Relaxed structures from a DFT study of F on O's site next to interstitial H in Sc2O3 (Ia-3)

They can include metastable forms and reference structures, such as a clean host or a free molecule. Learned potentials proposed many of the starting structures, and made any amorphous part.

A periodic cell (FHO95Sc64, charge +2), relaxed in HSE06:
161
Lattice="0 9.8249 9.8249 -9.8249 -9.8249 0 0 -9.8249 9.8249" pbc="T T T"
O -1.525 -1.167 1.061
O -3.842 -3.4 1.178
O -6.075 -6.005 1.519
Sc -0.349 -0.001 2.45
Sc -7.364 -7.39 2.477
Sc -4.564 -4.925 2.468
Sc -2.441 -2.455 2.466
O -8.657 -8.766 3.404
O -6.087 -3.826 3.381
O -3.746 -1.069 3.388
O -1.07 -1.514 3.742
O -5.987 -8.314 3.761
O -3.853 -6.429 3.751
O -8.318 -6.09 3.85
O -3.399 -3.749 3.843
O -1.515 1.169 3.842
Sc -4.892 -2.462 4.567
Sc 0 2.435 4.579
Sc -7.363 -9.485 4.916
Sc -2.456 -5.264 4.912
Sc -7.366 -4.571 4.914
Sc -2.458 -0.343 4.912
Sc -0.023 -2.458 5.245
Sc -4.915 -7.357 5.263
O -8.304 -11.012 5.997
O -3.381 -8.653 5.982
O -6.431 -6.09 5.977
O -1.515 -3.747 5.978
O -3.396 1.17 5.982
O -8.749 -8.325 6.087
O -1.066 -6.424 6.082
O -5.98 -3.405 6.068
O -3.843 -1.513 6.073
O -1.072 3.394 6.078
O -8.668 -13.685 6.426
O -3.745 -5.982 6.428
O -8.661 -3.848 6.402
O -1.161 -1.067 6.425
O -6.065 -8.786 6.459
Sc -7.458 -12.359 7.311
Sc -4.479 -9.757 7.314
Sc -9.474 -9.822 7.368
Sc -7.367 -7.364 7.378
Sc -2.444 -7.346 7.373
Sc -5.263 -4.911 7.371
Sc -0.366 -4.922 7.369
Sc -7.364 -2.458 7.363
Sc -2.468 -2.452 7.358
Sc -4.563 -0.002 7.369
Sc -2.453 2.451 7.369
Sc -0.349 4.911 7.365
O -8.655 -15.828 8.292
F -6.098 -10.859 8.277
O -1.168 -8.759 8.308
O -8.658 -5.984 8.305
O -3.742 -3.848 8.311
O -6.077 -1.073 8.305
O -1.163 1.066 8.31
O -8.708 -11.347 8.683
O -3.832 -8.297 8.653
O -5.981 -6.431 8.658
O -6.427 -3.746 8.75
O -1.072 -3.376 8.652
O -8.755 -1.522 8.651
O -3.844 1.518 8.66
O -1.079 6.428 8.657
O -6.475 -13.525 8.824
O -3.468 -10.987 8.764
O -8.31 -8.665 8.768
O -1.508 -6.07 8.756
O -3.394 -1.164 8.751
O -1.515 3.745 8.756
Sc -4.847 -12.332 9.539
Sc -0.009 -7.384 9.465
Sc -4.911 -2.456 9.473
Sc -0.005 2.465 9.477
Sc -7.333 -15.245 9.787
Sc -2.456 -9.472 9.829
Sc -7.369 -5.26 9.824
Sc -2.457 -4.556 9.824
Sc -7.367 -0.358 9.822
Sc -2.469 0.365 9.819
Sc -2.435 5.245 9.831
Sc -7.46 -10.128 9.93
H -7.564 -13.113 10.048
Sc -4.909 -7.349 10.175
Sc -9.821 -2.457 10.172
Sc -0.1 -2.385 10.154
Sc -4.892 2.434 10.192
O -8.189 -13.465 10.733
O -6.026 -11.331 10.945
O -6.43 -8.651 10.9
O -3.386 -6.074 10.895
O -8.31 -3.746 10.894
O -1.543 -1.151 10.9
O -6.435 1.164 10.901
O -3.397 3.747 10.903
O -8.754 -16.21 10.988
O -1.065 -8.305 10.99
O -8.753 -6.428 10.991
O -3.822 -3.397 10.995
O -5.979 -1.521 10.993
O -1.075 1.523 10.994
O -3.746 -8.749 11.335
O -6.072 -5.975 11.34
O -1.103 -3.822 11.326
O -8.661 -1.071 11.338
O -3.75 1.069 11.348
O -1.167 5.98 11.34
O -8.689 -10.878 11.365
Sc -9.513 -14.789 12.323
Sc -5.248 -9.802 12.281
Sc -7.367 -7.351 12.287
Sc -2.461 -7.375 12.281
Sc -9.475 -4.912 12.277
Sc -4.555 -4.912 12.283
Sc -7.372 -2.458 12.277
Sc -2.464 -2.46 12.298
Sc -5.267 -0.01 12.282
Sc -0.377 0.028 12.304
Sc -2.457 2.462 12.286
Sc -7.354 -12.215 12.378
O -8.662 -8.749 13.218
O -1.161 -5.977 13.221
O -6.073 -3.846 13.234
O -3.746 -1.077 13.225
O -1.168 3.844 13.224
O -8.762 -13.231 13.518
O -5.975 -8.309 13.566
O -3.835 -6.429 13.573
O -8.755 -3.4 13.574
O -1.07 -1.515 13.576
O -6.416 -10.977 13.669
O -8.308 -6.078 13.67
O -3.392 -3.747 13.674
O -6.428 -1.171 13.674
O -1.524 1.169 13.678
Sc -4.915 -2.454 14.388
Sc -0.003 2.462 14.385
Sc -7.375 -9.462 14.74
Sc -2.463 -5.265 14.748
Sc -7.363 -4.574 14.712
Sc -2.447 -0.363 14.73
Sc -4.908 -7.372 15.085
Sc -0.006 -2.459 15.089
O -8.313 -10.995 15.789
O -6.423 -6.076 15.804
O -1.526 -3.746 15.812
O -8.759 -8.313 15.899
O -5.993 -3.386 15.935
O -3.847 -1.505 15.909
O -6.08 -8.758 16.245
O -3.751 -5.972 16.261
O -1.172 -1.081 16.261
Sc -9.474 -9.836 17.194
Sc -7.376 -7.392 17.162
Sc -5.255 -4.923 17.182
Sc -2.457 -2.465 17.195
O -3.763 -3.85 18.154
O -5.97 -6.436 18.473
O -8.307 -8.66 18.579

A periodic cell (FHO95Sc64), relaxed in HSE06:
161
Lattice="0 9.8249 9.8249 -9.8249 -9.8249 0 0 -9.8249 9.8249" pbc="T T T"
F -1.598 -1.166 1.056
O -3.83 -3.386 1.19
O -6.085 -5.979 1.52
Sc -7.365 -7.363 2.456
Sc -4.572 -4.928 2.458
Sc -2.472 -2.537 2.536
Sc -0.297 0.025 2.496
O -8.651 -8.769 3.39
O -6.072 -3.841 3.396
O -3.737 -1.087 3.385
O -5.983 -8.303 3.743
O -3.842 -6.428 3.743
O -1.063 -1.513 3.712
O -8.309 -6.087 3.841
O -3.394 -3.756 3.86
O -1.502 1.168 3.851
Sc -4.941 -2.452 4.582
Sc -0.003 2.477 4.591
Sc -7.358 -9.478 4.921
Sc -2.445 -5.279 4.921
Sc -7.363 -4.57 4.905
Sc -2.461 -0.346 4.915
Sc -9.821 -12.284 5.275
Sc -4.91 -7.369 5.257
O -8.306 -10.998 5.983
O -3.391 -8.653 5.981
O -6.414 -6.092 5.972
O -1.516 -3.748 5.977
O -3.393 1.169 5.983
O -8.749 -8.333 6.068
O -1.061 -6.428 6.076
O -5.994 -3.404 6.091
O -3.847 -1.512 6.075
O -1.06 3.407 6.092
O -8.661 -3.863 6.349
O -8.66 -13.669 6.445
O -6.064 -8.779 6.413
O -3.736 -5.98 6.422
O -1.169 -1.068 6.414
Sc -7.369 -12.286 7.376
Sc -9.471 -9.835 7.368
Sc -4.565 -9.825 7.359
Sc -7.355 -7.402 7.364
Sc -2.45 -7.354 7.351
Sc -5.251 -4.913 7.368
Sc -0.352 -4.908 7.376
Sc -7.44 -2.537 7.439
Sc -2.459 -2.456 7.37
Sc -4.573 -0.003 7.374
Sc -2.441 2.479 7.37
Sc -0.287 4.986 7.465
O -8.67 -6.126 8.233
O -8.664 -15.805 8.31
O -6.073 -10.898 8.312
O -1.18 -8.743 8.299
O -3.722 -3.844 8.302
O -6.094 -1.077 8.321
O -1.168 1.068 8.302
O -8.758 -11.357 8.659
O -3.852 -8.281 8.653
O -5.996 -6.425 8.652
O -1.067 -3.394 8.658
O -8.77 -1.442 8.65
O -3.395 -1.162 8.75
O -3.844 1.521 8.659
O -1.195 6.503 8.679
O -6.438 -13.571 8.768
O -3.395 -10.962 8.781
O -8.302 -8.703 8.753
O -1.517 -6.08 8.76
H -8.759 -3.886 8.78
O -6.345 -3.752 8.77
O -1.501 3.773 8.78
Sc -9.822 -17.197 9.472
Sc -4.92 -12.276 9.48
Sc -9.821 -7.392 9.459
Sc -4.908 -2.449 9.48
Sc -7.456 -5.22 9.739
Sc -7.377 -15.092 9.823
Sc -7.372 -10.189 9.828
Sc -2.521 -9.39 9.767
Sc -2.457 -4.559 9.827
Sc -7.375 -0.34 9.823
Sc -2.459 0.353 9.82
Sc -2.47 5.285 9.827
Sc -9.626 -2.675 10.051
Sc -4.949 -7.333 10.187
Sc -0.003 -2.46 10.179
Sc -4.913 2.455 10.174
O -8.31 -13.578 10.891
O -6.433 -8.662 10.894
O -3.391 -6.08 10.9
O -1.52 -1.169 10.889
O -6.435 1.172 10.895
O -3.407 3.752 10.896
O -8.767 -16.264 10.993
O -5.981 -11.344 10.997
O -1.068 -8.376 10.986
O -8.774 -6.418 10.969
O -8.196 -3.788 11.042
O -3.843 -3.396 10.997
O -5.994 -1.503 11.005
O -1.075 1.508 10.989
O -8.661 -10.9 11.342
O -3.752 -8.749 11.334
O -6.082 -5.979 11.341
O -1.166 -3.846 11.341
O -8.717 -1.121 11.311
O -3.749 1.072 11.34
O -1.122 6.015 11.329
Sc -9.476 -14.738 12.281
Sc -7.373 -12.287 12.279
Sc -5.267 -9.824 12.281
Sc -7.366 -7.357 12.263
Sc -2.458 -7.366 12.292
Sc -9.452 -4.917 12.311
Sc -4.569 -4.914 12.283
Sc -2.458 -2.46 12.283
Sc -7.364 -2.442 12.325
Sc -5.262 0.003 12.282
Sc -0.354 -0.002 12.277
Sc -2.452 2.457 12.271
O -8.66 -8.757 13.216
O -1.164 -5.984 13.224
O -6.069 -3.838 13.248
O -3.745 -1.069 13.219
O -1.166 3.847 13.221
O -8.758 -13.22 13.548
O -5.981 -8.31 13.57
O -3.835 -6.434 13.576
O -8.755 -3.393 13.614
O -1.07 -1.513 13.565
O -6.426 -10.992 13.671
O -8.304 -6.08 13.67
O -3.387 -3.746 13.677
O -6.414 -1.156 13.688
O -1.518 1.17 13.664
Sc -9.817 -7.376 14.377
Sc -4.905 -2.46 14.391
Sc -7.371 -9.48 14.742
Sc -2.456 -0.346 14.731
Sc -2.439 -5.257 14.762
Sc -7.363 -4.559 14.752
Sc -4.91 -7.368 15.091
Sc 0 -2.455 15.076
O -8.316 -11.003 15.814
O -6.428 -6.079 15.81
O -1.511 -3.736 15.831
O -8.753 -8.304 15.896
O -5.98 -3.396 15.915
O -3.86 -1.499 15.905
O -1.177 -1.057 16.243
O -6.081 -8.755 16.254
O -3.746 -5.975 16.262
Sc -9.477 -9.818 17.175
Sc -7.369 -7.368 17.192
Sc -5.27 -4.912 17.201
Sc -2.477 -2.449 17.181
O -3.78 -3.831 18.144
O -5.987 -6.429 18.488
O -8.312 -8.639 18.579

A periodic cell (FHO95Sc64, charge +2), relaxed in DD-r2SCAN (23.5% exact exchange):
161
Lattice="0 9.7988 9.7988 -9.7988 -9.7988 0 0 -9.7988 9.7988" pbc="T T T"
O -1.522 -1.165 1.058
O -3.833 -3.39 1.176
O -6.061 -5.986 1.516
Sc -0.347 0 2.444
Sc -7.346 -7.369 2.471
Sc -4.555 -4.911 2.462
Sc -2.435 -2.449 2.46
O -8.634 -8.742 3.395
O -6.073 -3.816 3.372
O -3.736 -1.065 3.379
O -3.844 -6.412 3.742
O -1.066 -1.51 3.733
O -5.971 -8.291 3.752
O -8.295 -6.072 3.839
O -3.39 -3.739 3.834
O -1.512 1.167 3.833
Sc -4.88 -2.455 4.557
Sc -0.001 2.431 4.568
Sc -7.345 -9.461 4.903
Sc -2.45 -5.249 4.9
Sc -7.347 -4.561 4.902
Sc -2.451 -0.34 4.9
Sc -4.902 -7.338 5.249
Sc -0.022 -2.451 5.231
O -8.281 -10.982 5.982
O -3.374 -8.63 5.967
O -6.415 -6.075 5.961
O -1.512 -3.737 5.962
O -3.386 1.167 5.966
O -8.728 -8.302 6.072
O -1.064 -6.408 6.066
O -5.964 -3.396 6.053
O -3.833 -1.509 6.058
O -1.068 3.385 6.062
O -8.644 -13.649 6.41
O -6.052 -8.766 6.445
O -3.736 -5.966 6.413
O -8.638 -3.839 6.387
O -1.158 -1.064 6.409
Sc -7.434 -12.325 7.295
Sc -9.451 -9.796 7.349
Sc -4.472 -9.734 7.298
Sc -0.363 -4.908 7.349
Sc -7.345 -2.451 7.344
Sc -2.462 -2.446 7.339
Sc -4.552 -0.002 7.349
Sc -2.447 2.445 7.349
Sc -0.347 4.898 7.347
Sc -7.349 -7.345 7.358
Sc -2.438 -7.327 7.354
Sc -5.248 -4.898 7.352
O -8.632 -15.783 8.27
F -6.082 -10.835 8.259
O -1.167 -8.736 8.286
O -8.635 -5.968 8.283
O -3.732 -3.838 8.289
O -6.061 -1.069 8.283
O -1.16 1.062 8.289
O -3.825 -8.275 8.63
O -5.965 -6.414 8.635
O -1.068 -3.366 8.629
O -8.733 -1.518 8.628
O -3.835 1.515 8.637
O -1.076 6.412 8.635
O -8.683 -11.319 8.662
O -3.461 -10.957 8.743
O -8.287 -8.642 8.745
O -1.504 -6.055 8.735
O -6.411 -3.736 8.728
O -3.384 -1.161 8.729
O -1.512 3.734 8.734
O -6.459 -13.49 8.8
Sc -0.009 -7.363 9.443
Sc -4.838 -12.299 9.515
Sc -4.898 -2.449 9.451
Sc -0.006 2.458 9.455
Sc -7.314 -15.2 9.761
Sc -2.45 -9.448 9.804
Sc -7.35 -5.244 9.799
Sc -2.451 -4.546 9.798
Sc -7.348 -0.355 9.796
Sc -2.464 0.362 9.794
Sc -2.429 5.23 9.806
Sc -7.437 -10.1 9.9
H -7.555 -13.071 10.036
Sc -4.896 -7.329 10.147
Sc -9.796 -2.45 10.144
Sc -0.101 -2.378 10.127
Sc -4.88 2.429 10.163
O -8.173 -13.433 10.713
O -6.012 -11.304 10.916
O -6.413 -8.629 10.87
O -3.377 -6.057 10.865
O -8.288 -3.736 10.865
O -1.54 -1.147 10.872
O -6.418 1.162 10.871
O -3.389 3.737 10.874
O -8.732 -16.168 10.958
O -1.062 -8.282 10.961
O -8.731 -6.412 10.963
O -3.813 -3.387 10.967
O -5.963 -1.517 10.965
O -1.072 1.519 10.966
O -8.666 -10.851 11.335
O -3.736 -8.726 11.306
O -6.057 -5.959 11.312
O -1.102 -3.812 11.297
O -8.638 -1.067 11.309
O -3.741 1.065 11.319
O -1.165 5.963 11.311
Sc -5.232 -9.777 12.249
Sc -2.454 -7.354 12.249
Sc -9.452 -4.899 12.245
Sc -7.353 -2.451 12.245
Sc -9.487 -14.745 12.288
Sc -7.338 -12.181 12.347
Sc -7.347 -7.332 12.255
Sc -4.545 -4.898 12.251
Sc -2.458 -2.453 12.266
Sc -5.252 -0.009 12.251
Sc -0.375 0.028 12.272
Sc -2.452 2.455 12.254
O -8.639 -8.727 13.182
O -1.158 -5.96 13.185
O -6.058 -3.836 13.199
O -3.737 -1.073 13.192
O -1.166 3.834 13.189
O -8.741 -13.194 13.485
O -5.958 -8.286 13.53
O -3.826 -6.412 13.537
O -8.733 -3.39 13.538
O -1.067 -1.511 13.54
O -6.399 -10.947 13.635
O -8.286 -6.063 13.635
O -3.384 -3.736 13.639
O -6.413 -1.168 13.639
O -1.521 1.167 13.644
Sc -0.003 2.456 14.349
Sc -4.903 -2.448 14.353
Sc -7.356 -9.438 14.701
Sc -2.456 -5.249 14.709
Sc -7.344 -4.563 14.675
Sc -2.442 -0.359 14.693
Sc -4.895 -7.352 15.044
Sc -0.007 -2.452 15.049
O -8.291 -10.966 15.747
O -6.407 -6.059 15.762
O -1.524 -3.735 15.771
O -8.737 -8.29 15.858
O -5.975 -3.376 15.894
O -3.84 -1.502 15.87
O -6.064 -8.735 16.203
O -3.741 -5.956 16.218
O -1.17 -1.077 16.22
Sc -9.451 -9.809 17.149
Sc -7.356 -7.372 17.118
Sc -5.239 -4.909 17.137
Sc -2.452 -2.458 17.151
O -3.753 -3.84 18.107
O -5.954 -6.42 18.424
O -8.285 -8.635 18.531

A periodic cell (FHO95Sc64), relaxed in DD-r2SCAN (23.5% exact exchange):
161
Lattice="0 9.7988 9.7988 -9.7988 -9.7988 0 0 -9.7988 9.7988" pbc="T T T"
F -1.586 -1.166 1.052
O -3.821 -3.375 1.186
O -6.071 -5.961 1.515
Sc -7.346 -7.342 2.45
Sc -4.563 -4.913 2.451
Sc -2.464 -2.527 2.526
Sc -0.296 0.024 2.488
O -8.629 -8.745 3.38
O -6.057 -3.83 3.386
O -3.727 -1.082 3.373
O -5.967 -8.279 3.732
O -3.833 -6.41 3.733
O -1.061 -1.51 3.702
O -8.287 -6.07 3.831
O -3.387 -3.744 3.849
O -1.499 1.166 3.84
Sc -4.928 -2.445 4.571
Sc -0.003 2.47 4.58
Sc -7.34 -9.454 4.908
Sc -2.441 -5.262 4.907
Sc -7.346 -4.559 4.892
Sc -2.455 -0.342 4.901
Sc -4.898 -7.348 5.241
Sc -9.796 -12.25 5.26
O -8.284 -10.969 5.966
O -3.382 -8.628 5.965
O -6.399 -6.074 5.955
O -1.514 -3.736 5.96
O -3.385 1.168 5.966
O -8.728 -8.31 6.052
O -1.059 -6.411 6.06
O -5.979 -3.392 6.075
O -3.838 -1.507 6.059
O -1.057 3.4 6.077
O -8.64 -3.852 6.333
O -8.638 -13.632 6.429
O -6.049 -8.755 6.396
O -3.727 -5.962 6.406
O -1.167 -1.063 6.397
Sc -9.449 -9.808 7.348
Sc -4.556 -9.797 7.34
Sc -7.336 -7.382 7.344
Sc -2.445 -7.334 7.332
Sc -5.237 -4.899 7.349
Sc -2.454 -2.448 7.35
Sc -7.35 -12.252 7.356
Sc -0.35 -4.894 7.356
Sc -7.42 -2.527 7.417
Sc -4.564 -0.001 7.354
Sc -2.436 2.474 7.351
Sc -0.287 4.973 7.444
O -8.648 -6.11 8.21
O -8.642 -15.762 8.288
O -6.058 -10.868 8.289
O -1.178 -8.721 8.277
O -3.714 -3.833 8.28
O -6.08 -1.073 8.297
O -1.167 1.065 8.279
O -8.736 -11.327 8.636
O -3.842 -8.259 8.63
O -5.98 -6.408 8.628
O -1.065 -3.384 8.635
O -8.75 -1.437 8.627
O -3.836 1.519 8.636
O -6.423 -13.534 8.745
O -8.281 -8.679 8.73
O -1.514 -6.064 8.737
O -6.33 -3.741 8.747
O -3.388 -1.158 8.727
O -1.197 6.49 8.657
O -3.386 -10.934 8.761
H -8.744 -3.878 8.764
O -1.498 3.764 8.757
Sc -9.798 -17.151 9.448
Sc -9.795 -7.371 9.435
Sc -4.909 -12.244 9.457
Sc -4.897 -2.441 9.457
Sc -2.512 -9.37 9.743
Sc -7.437 -5.203 9.714
Sc -7.359 -15.049 9.797
Sc -7.354 -10.159 9.802
Sc -2.452 -4.548 9.8
Sc -7.358 -0.337 9.796
Sc -2.454 0.352 9.794
Sc -2.466 5.271 9.799
Sc -9.606 -2.663 10.025
Sc -4.902 2.45 10.144
Sc -4.936 -7.314 10.156
Sc -0.004 -2.452 10.15
O -8.289 -13.541 10.862
O -6.416 -8.638 10.863
O -8.753 -6.4 10.94
O -3.383 -6.064 10.869
O -1.518 -1.165 10.859
O -6.42 1.17 10.865
O -3.399 3.744 10.866
O -8.746 -16.221 10.964
O -5.965 -11.314 10.968
O -1.066 -8.355 10.956
O -8.175 -3.777 11.015
O -3.835 -3.386 10.967
O -5.979 -1.498 10.975
O -1.072 1.506 10.96
O -8.639 -10.869 11.313
O -3.741 -8.728 11.304
O -6.069 -5.96 11.309
O -1.165 -3.836 11.311
O -8.695 -1.116 11.282
O -3.74 1.07 11.31
O -1.121 6 11.299
Sc -9.454 -14.698 12.248
Sc -7.355 -12.253 12.247
Sc -5.252 -9.797 12.248
Sc -7.348 -7.336 12.23
Sc -2.452 -2.452 12.25
Sc -5.247 0.004 12.249
Sc -0.353 -0.001 12.244
Sc -2.446 2.453 12.238
Sc -2.452 -7.346 12.259
Sc -9.429 -4.902 12.278
Sc -4.561 -4.9 12.25
Sc -7.345 -2.434 12.293
O -8.638 -8.733 13.18
O -1.163 -5.967 13.188
O -6.055 -3.828 13.213
O -3.736 -1.065 13.183
O -1.165 3.839 13.185
O -8.737 -13.184 13.512
O -5.966 -8.286 13.533
O -3.827 -6.416 13.539
O -1.068 -1.508 13.528
O -6.41 -10.962 13.634
O -8.282 -6.064 13.635
O -3.379 -3.735 13.641
O -8.733 -3.382 13.578
O -1.516 1.169 13.628
O -6.398 -1.152 13.652
Sc -9.793 -7.354 14.34
Sc -4.893 -2.452 14.355
Sc -7.353 -9.456 14.702
Sc -2.433 -5.24 14.722
Sc -7.345 -4.548 14.712
Sc -2.451 -0.342 14.692
Sc -4.898 -7.347 15.049
Sc -0.002 -2.448 15.034
O -8.293 -10.973 15.771
O -6.413 -6.062 15.767
O -1.509 -3.725 15.788
O -8.732 -8.281 15.853
O -5.964 -3.385 15.873
O -3.852 -1.493 15.863
O -6.066 -8.732 16.211
O -3.737 -5.958 16.218
O -1.175 -1.053 16.2
Sc -9.455 -9.79 17.129
Sc -7.351 -7.347 17.146
Sc -2.473 -2.441 17.135
Sc -5.256 -4.899 17.155
O -3.772 -3.821 18.094
O -5.972 -6.412 18.438
O -8.291 -8.615 18.53

A periodic cell (FHO95Sc64, charge +2), relaxed in r2SCAN:
161
Lattice="0 9.8338 9.8338 -9.8338 -9.8338 0 0 -9.8338 9.8338" pbc="T T T"
O -1.528 -1.17 1.06
O -3.849 -3.401 1.181
O -6.083 -6.007 1.523
Sc -7.372 -7.396 2.48
Sc -4.57 -4.929 2.471
Sc -2.443 -2.457 2.469
Sc -0.349 0 2.453
O -8.663 -8.777 3.407
O -6.096 -3.832 3.383
O -3.747 -1.067 3.391
O -1.068 -1.516 3.744
O -5.99 -8.321 3.764
O -3.86 -6.436 3.754
O -1.517 1.173 3.849
O -8.324 -6.096 3.856
O -3.401 -3.75 3.85
Sc -4.897 -2.464 4.572
Sc 0 2.44 4.583
Sc -7.37 -9.494 4.921
Sc -2.459 -5.269 4.918
Sc -7.374 -4.575 4.919
Sc -2.46 -0.342 4.917
Sc -4.92 -7.364 5.269
Sc -0.023 -2.459 5.251
O -8.311 -11.024 6
O -3.385 -8.659 5.986
O -6.439 -6.098 5.981
O -1.517 -3.748 5.982
O -3.398 1.174 5.985
O -8.761 -8.331 6.095
O -1.066 -6.432 6.09
O -5.983 -3.407 6.077
O -3.849 -1.514 6.082
O -1.07 3.397 6.085
O -8.673 -13.7 6.434
O -3.748 -5.985 6.436
O -8.668 -3.855 6.411
O -1.165 -1.065 6.433
O -6.075 -8.798 6.468
Sc -7.463 -12.37 7.319
Sc -4.487 -9.768 7.323
Sc -9.482 -9.831 7.376
Sc -7.375 -7.371 7.386
Sc -2.447 -7.353 7.381
Sc -5.268 -4.915 7.378
Sc -0.367 -4.926 7.377
Sc -7.371 -2.46 7.37
Sc -2.471 -2.454 7.366
Sc -4.568 -0.001 7.376
Sc -2.456 2.454 7.375
Sc -0.35 4.916 7.373
O -8.662 -15.839 8.298
F -6.106 -10.87 8.289
O -1.172 -8.769 8.315
O -8.664 -5.987 8.312
O -3.744 -3.854 8.318
O -6.085 -1.071 8.312
O -1.166 1.064 8.318
O -8.718 -11.359 8.69
O -3.84 -8.304 8.66
O -5.984 -6.438 8.664
O -1.071 -3.378 8.658
O -8.766 -1.524 8.658
O -3.851 1.521 8.667
O -1.077 6.435 8.664
O -6.482 -13.538 8.835
O -3.47 -10.998 8.776
O -8.317 -8.67 8.778
O -1.511 -6.078 8.768
O -6.435 -3.747 8.762
O -3.396 -1.167 8.763
O -1.518 3.746 8.767
Sc -4.854 -12.342 9.548
Sc -0.009 -7.391 9.475
Sc -4.916 -2.458 9.483
Sc -0.005 2.467 9.487
Sc -7.34 -15.257 9.796
Sc -2.459 -9.481 9.838
Sc -7.376 -5.264 9.834
Sc -2.46 -4.56 9.833
Sc -7.374 -0.358 9.832
Sc -2.473 0.365 9.829
Sc -2.438 5.25 9.84
Sc -7.464 -10.139 9.937
H -7.576 -13.124 10.064
Sc -4.914 -7.356 10.184
Sc -9.831 -2.459 10.182
Sc -0.102 -2.387 10.164
Sc -4.898 2.437 10.201
O -8.203 -13.481 10.751
O -6.436 -8.657 10.906
O -3.389 -6.081 10.902
O -8.317 -3.747 10.902
O -1.547 -1.152 10.909
O -6.442 1.167 10.908
O -3.4 3.749 10.911
O -8.765 -16.228 10.999
O -6.03 -11.343 10.96
O -1.063 -8.311 11.002
O -8.764 -6.435 11.004
O -3.83 -3.398 11.008
O -5.982 -1.523 11.006
O -1.074 1.526 11.007
O -3.747 -8.759 11.347
O -1.109 -3.827 11.337
O -8.695 -10.885 11.376
O -6.08 -5.977 11.353
O -8.668 -1.069 11.35
O -3.752 1.067 11.36
O -1.171 5.982 11.352
Sc -9.52 -14.798 12.33
Sc -5.253 -9.812 12.292
Sc -7.374 -7.358 12.299
Sc -2.463 -7.38 12.293
Sc -9.485 -4.916 12.289
Sc -4.56 -4.916 12.295
Sc -7.379 -2.46 12.289
Sc -2.467 -2.462 12.31
Sc -5.272 -0.01 12.294
Sc -0.378 0.029 12.316
Sc -2.46 2.465 12.298
Sc -7.363 -12.225 12.393
O -8.669 -8.76 13.229
O -1.163 -5.978 13.231
O -6.081 -3.852 13.246
O -3.748 -1.075 13.238
O -1.172 3.85 13.236
O -8.775 -13.241 13.532
O -5.978 -8.315 13.577
O -3.841 -6.435 13.584
O -8.766 -3.402 13.585
O -1.069 -1.516 13.587
O -6.422 -10.988 13.687
O -8.315 -6.086 13.686
O -3.395 -3.748 13.69
O -6.436 -1.174 13.69
O -1.527 1.173 13.695
Sc -4.92 -2.456 14.403
Sc -0.004 2.465 14.399
Sc -7.37 -4.578 14.727
Sc -2.45 -0.362 14.745
Sc -7.383 -9.47 14.754
Sc -2.465 -5.269 14.762
Sc -4.913 -7.378 15.099
Sc -0.007 -2.461 15.103
O -8.32 -11.007 15.802
O -6.43 -6.083 15.816
O -1.53 -3.747 15.825
O -8.771 -8.319 15.916
O -3.855 -1.508 15.927
O -5.994 -3.387 15.952
O -6.088 -8.769 16.261
O -3.753 -5.975 16.277
O -1.175 -1.079 16.278
Sc -9.483 -9.844 17.211
Sc -7.383 -7.398 17.179
Sc -5.26 -4.926 17.199
Sc -2.46 -2.466 17.212
O -3.764 -3.856 18.171
O -5.973 -6.444 18.489
O -8.314 -8.666 18.6
